Relaxed crystal structures

Mg3Mo2O9 (Pnma), no spin, relaxed in r2SCAN:
{"group": "Pnma", "cell": {"a": 7.74, "b": 7.142, "c": 14.294}, "sites": [["Mg", "4a", 0, 0, 0], ["Mg", "4c", 0.1827, 0.75, 0.1344], ["Mg", "4c", 0.2067, 0.25, 0.4287], ["Mo", "4c", 0.2499, 0.25, 0.1684], ["Mo", "4c", 0.1427, 0.75, 0.3925], ["O", "4c", 0.0837, 0.75, 0.0104], ["O", "4c", 0.1656, 0.75, 0.2711], ["O", "4c", 0.4194, 0.75, 0.0792], ["O", "4c", 0.2799, 0.25, 0.2895], ["O", "8d", 0.2455, 0.9536, 0.4355], ["O", "8d", 0.1372, 0.0435, 0.1335], ["O", "4c", 0.4531, 0.25, 0.1123]]}
